Relaxed structures: P-3m1 HfS2(0001) on Fm-3m SrS(100)

5 cells of HfS2(0001) on 3 of SrS(100), with [1-100] along [001]; the film is strained by −0.4% and −4.2% in the plane and +1.9% along its normal. The learned potential PET-MAD placed the film on the substrate, for up to three pairs of terminations. DFT then relaxed up to 6 Å on each side of the interface, with the rest of the substrate held and the rest of the film rigid, and the same atoms of each slab alone.

The interface (20 Hf, 58 S and 18 Sr atoms), relaxed in r2SCAN+rVV10:
96
Lattice="4.2603 4.2603 0 -8.5205 4.2603 0 0 0 53.76" pbc="T T F"
S 0.004 0.003 7.404
Sr -2.126 2.133 7.45
S -4.257 4.264 7.404
S 0.004 4.264 7.404
Sr -6.387 6.393 7.45
Sr -2.126 6.393 7.45
Sr 0.005 0.004 10.392
S -2.127 2.134 10.407
S 2.133 2.134 10.407
Sr -4.255 4.264 10.392
Sr 0.005 4.264 10.392
S -2.127 6.395 10.407
S 0 0 13.414
Sr -2.13 2.13 13.414
Sr 2.13 2.13 13.414
S -4.26 4.26 13.414
S 0 4.26 13.414
Sr -2.13 6.39 13.414
Sr 0 0 16.426
S -2.13 2.13 16.426
S 2.13 2.13 16.426
Sr -4.26 4.26 16.426
Sr 0 4.26 16.426
S -2.13 6.39 16.426
S 0 0 19.444
Sr -2.131 2.13 19.434
Sr 2.13 2.13 19.435
S -4.261 4.26 19.445
S 0 4.26 19.439
Sr -2.13 6.391 19.435
Sr -0.004 0.002 22.442
S -2.126 2.132 22.396
S 2.125 2.129 22.397
Sr -4.258 4.257 22.442
Sr -0.003 4.255 22.431
S -2.132 6.384 22.396
S 0.206 1.78 25.503
S -5.758 3.488 25.515
S -2.352 4.338 25.503
S 1.061 5.193 25.506
S -4.905 6.894 25.513
Hf -3.785 2.906 26.997
Hf -0.38 3.753 26.987
Hf 3.033 4.607 26.996
Hf -6.336 5.462 27.002
Hf -2.93 6.317 27.001
S -1.814 2.32 28.463
S 1.593 3.173 28.462
S -7.772 4.032 28.469
S -4.361 4.883 28.469
S -0.96 5.727 28.463
S 0.153 1.731 31.454
S -5.812 3.435 31.454
S -2.403 4.287 31.454
S 1.005 5.139 31.454
S -4.959 6.843 31.454
Hf -3.835 2.856 32.93
Hf -0.427 3.708 32.93
Hf 2.981 4.56 32.93
Hf -6.391 5.412 32.93
Hf -2.983 6.264 32.93
S -1.862 2.277 34.405
S 1.546 3.129 34.405
S -7.826 3.981 34.405
S -4.418 4.833 34.405
S -1.01 5.685 34.405
S 0.153 1.731 37.452
S -5.812 3.435 37.452
S -2.403 4.287 37.452
S 1.005 5.139 37.452
S -4.959 6.843 37.452
Hf -3.835 2.856 38.928
Hf -0.427 3.708 38.928
Hf 2.981 4.56 38.928
Hf -6.391 5.412 38.928
Hf -2.983 6.264 38.928
S -1.862 2.277 40.403
S 1.546 3.129 40.403
S -7.826 3.981 40.403
S -4.418 4.833 40.403
S -1.01 5.685 40.403
S 0.114 1.693 43.415
S -5.851 3.397 43.415
S -2.442 4.249 43.415
S 0.966 5.101 43.415
S -4.999 6.805 43.415
Hf -3.878 2.811 44.887
Hf -0.47 3.663 44.887
Hf 2.939 4.515 44.887
Hf -6.434 5.367 44.887
Hf -3.026 6.219 44.887
S -1.903 2.235 46.363
S 1.505 3.087 46.363
S -7.867 3.939 46.363
S -4.459 4.791 46.363
S -1.051 5.643 46.363

The strained slab of P-3m1 HfS2(0001) alone (20 Hf and 40 S atoms), relaxed in r2SCAN+rVV10:
60
Lattice="4.2603 4.2603 0 -8.5205 4.2603 0 0 0 34.56" pbc="T T F"
S 0.2 1.783 6.848
S -5.764 3.487 6.848
S -2.356 4.339 6.848
S 1.053 5.191 6.848
S -4.912 6.896 6.848
Hf -3.788 2.903 8.324
Hf -0.38 3.755 8.324
Hf 3.028 4.607 8.324
Hf -6.345 5.459 8.324
Hf -2.936 6.311 8.324
S -1.817 2.323 9.795
S 1.591 3.175 9.795
S -7.781 4.027 9.795
S -4.373 4.88 9.795
S -0.965 5.732 9.795
S 0.151 1.741 12.803
S -5.813 3.445 12.803
S -2.405 4.297 12.803
S 1.003 5.149 12.803
S -4.961 6.853 12.803
Hf -3.837 2.866 14.279
Hf -0.428 3.718 14.279
Hf 2.98 4.57 14.279
Hf -6.393 5.422 14.279
Hf -2.985 6.274 14.279
S -1.863 2.287 15.754
S 1.545 3.139 15.754
S -7.828 3.991 15.754
S -4.419 4.843 15.754
S -1.011 5.695 15.754
S 0.151 1.741 18.801
S -5.813 3.445 18.801
S -2.405 4.297 18.801
S 1.003 5.149 18.801
S -4.961 6.853 18.801
Hf -3.837 2.866 20.277
Hf -0.428 3.718 20.277
Hf 2.98 4.57 20.277
Hf -6.393 5.422 20.277
Hf -2.985 6.274 20.277
S -1.863 2.287 21.752
S 1.545 3.139 21.752
S -7.828 3.991 21.752
S -4.419 4.843 21.752
S -1.011 5.695 21.752
S 0.112 1.703 24.764
S -5.852 3.407 24.764
S -2.444 4.259 24.764
S 0.964 5.111 24.764
S -5 6.815 24.764
Hf -3.879 2.821 26.236
Hf -0.471 3.673 26.236
Hf 2.937 4.525 26.236
Hf -6.435 5.377 26.236
Hf -3.027 6.229 26.236
S -1.904 2.245 27.712
S 1.504 3.097 27.712
S -7.869 3.949 27.712
S -4.461 4.801 27.712
S -1.052 5.653 27.712
